Relaxed structures: P63/mcm Mn5Ge3(10-10) on Fm-3m Cu(110)

1 cell of Mn5Ge3(10-10) on 4 of Cu(110), with [0001] along [1-10]; the film is strained by +1.4% and −0.4% in the plane and −0.5% along its normal. The learned potential PET-MAD placed the film on the substrate, for up to three pairs of terminations. DFT then relaxed up to 6 Å on each side of the interface, with the rest of the substrate held and the rest of the film rigid, and the same atoms of each slab alone.

The interface (40 Cu, 12 Ge and 20 Mn atoms), relaxed in r2SCAN+rVV10:
72
Lattice="5.0479 0 0 0 7.1388 0 0 0 38.4" pbc="T T F"
Cu 1.266 1.783 7.295
Cu 3.789 1.783 7.295
Cu 1.266 5.352 7.295
Cu 3.789 5.352 7.295
Cu 0.004 3.568 8.431
Cu 2.528 3.568 8.431
Cu 0.004 7.137 8.431
Cu 2.528 7.137 8.431
Cu 1.267 1.785 9.728
Cu 3.791 1.785 9.728
Cu 1.267 5.354 9.728
Cu 3.791 5.354 9.728
Cu 0.001 0 10.963
Cu 2.525 0 10.963
Cu 0.001 3.569 10.963
Cu 2.525 3.569 10.963
Cu 1.262 1.785 12.201
Cu 3.786 1.785 12.201
Cu 1.262 5.354 12.201
Cu 3.786 5.354 12.201
Cu 0.005 0.009 13.458
Cu 2.529 0.009 13.479
Cu 2.534 3.548 13.508
Cu 0.005 3.562 13.499
Cu 3.611 1.742 14.741
Cu 1.094 1.784 14.713
Cu 1.462 5.368 14.669
Cu 3.965 5.367 14.683
Cu 0.204 6.917 16.012
Cu 0.439 3.936 16.22
Cu 2.928 3.989 16.274
Cu 2.73 6.734 16.325
Cu 1.98 1.871 16.842
Cu 4.478 1.883 16.876
Cu 4.368 5.397 17.892
Cu 0.91 0.29 18.236
Cu 1.862 5.219 18.334
Cu 3.517 0.499 18.571
Cu 0.588 3.052 18.625
Cu 3.094 3.052 18.61
Ge 1.797 1.488 20.107
Ge 4.272 4.367 20.143
Mn 0.365 6.501 20.484
Mn 2.881 6.368 20.57
Mn 4.27 1.978 20.94
Mn 1.709 3.802 21.045
Ge 4.166 0.115 22.584
Mn 1.643 1.244 22.57
Mn 4.152 4.585 22.591
Ge 1.602 5.726 22.611
Mn 4.148 2.052 24.107
Mn 1.623 3.8 24.131
Mn 0.362 6.499 24.666
Mn 2.889 6.498 24.651
Ge 1.627 1.518 25.04
Ge 4.149 4.333 25.048
Ge 4.151 0.768 26.364
Ge 1.627 5.089 26.364
Mn 0.365 2.929 26.743
Mn 2.889 2.929 26.743
Mn 1.627 0.221 27.311
Mn 4.151 5.636 27.311
Mn 4.151 1.082 28.801
Ge 1.627 2.178 28.801
Ge 4.151 3.679 28.801
Mn 1.627 4.775 28.801
Mn 1.627 0.221 30.291
Mn 4.151 5.636 30.291
Mn 0.365 2.929 30.858
Mn 2.889 2.929 30.858
Ge 4.151 0.768 31.238
Ge 1.627 5.089 31.238

The strained slab of P63/mcm Mn5Ge3(10-10) alone (12 Ge and 20 Mn atoms), relaxed in r2SCAN+rVV10:
32
Lattice="5.0479 0 0 0 7.1388 0 0 0 25.6" pbc="T T F"
Ge 1.668 1.412 7.048
Ge 4.191 4.325 7.048
Mn 0.406 6.438 7.564
Mn 2.93 6.438 7.564
Mn 4.191 2.034 8.089
Mn 1.668 3.704 8.088
Ge 4.192 0.07 9.653
Mn 1.668 1.197 9.652
Mn 4.192 4.54 9.652
Ge 1.668 5.667 9.653
Mn 4.192 1.997 11.191
Mn 1.668 3.74 11.191
Mn 0.406 6.438 11.731
Mn 2.93 6.438 11.731
Ge 1.668 1.461 12.125
Ge 4.192 4.276 12.125
Ge 4.192 0.709 13.449
Ge 1.668 5.029 13.449
Mn 0.406 2.869 13.829
Mn 2.93 2.869 13.829
Mn 1.668 0.161 14.397
Mn 4.192 5.577 14.397
Mn 4.192 1.022 15.886
Ge 1.668 2.118 15.886
Ge 4.192 3.619 15.886
Mn 1.668 4.715 15.886
Mn 1.668 0.161 17.376
Mn 4.192 5.577 17.376
Mn 0.406 2.869 17.944
Mn 2.93 2.869 17.944
Ge 4.192 0.709 18.323
Ge 1.668 5.029 18.323
